Relaxed crystal structures

LaAg2 (Imma), relaxed in r2SCAN:
{"group": "Imma", "cell": {"a": 4.805, "b": 7.389, "c": 8.254}, "sites": [["La", "4e", 0, 0.25, 0.0338], ["Ag", "8h", 0, 0.0413, 0.6653]]}

La2MgAg4In (P4/mmm), relaxed in r2SCAN:
{"group": "P4/mmm", "cell": {"a": 5.069, "c": 7.318}, "sites": [["La", "1a", 0, 0, 0], ["La", "1d", 0.5, 0.5, 0.5], ["In", "1c", 0.5, 0.5, 0], ["Mg", "1b", 0, 0, 0.5], ["Ag", "4i", 0, 0.5, 0.2537]]}

LaAgAu (I4mm), relaxed in r2SCAN:
{"group": "I4mm", "cell": {"a": 3.896, "c": 9.491}, "sites": [["La", "2a", 0, 0, 0], ["Au", "2a", 0, 0, 0.3362], ["Ag", "2a", 0, 0, 0.6782]]}

LaAgAu (C2/m), relaxed in r2SCAN:
{"group": "I2/m", "cell": {"a": 7.327, "b": 4.773, "c": 8.251, "beta": 91.59}, "sites": [["La", "4i", 0.247, 0, 0.0345], ["Ag", "4i", 0.0491, 0, 0.6624], ["Au", "4i", 0.471, 0, 0.6687]]}

LaLuAg2Au2 (Imm2), relaxed in r2SCAN:
{"group": "Imm2", "cell": {"a": 4.609, "b": 7.079, "c": 8.247}, "sites": [["Lu", "2a", 0, 0, 0.04], ["La", "2b", 0, 0.5, 0.9638], ["Ag", "4d", 0, 0.2138, 0.6706], ["Au", "4d", 0, 0.2905, 0.3462]]}

La3Ag4Sn4 (Immm), relaxed in r2SCAN:
{"group": "Immm", "cell": {"a": 15.768, "b": 7.442, "c": 4.758}, "sites": [["La", "2d", 0.5, 0, 0.5], ["La", "4e", 0.1318, 0, 0], ["Ag", "8n", 0.3316, 0.1914, 0], ["Sn", "4f", 0.2162, 0.5, 0], ["Sn", "4h", 0, 0.1919, 0.5]]}
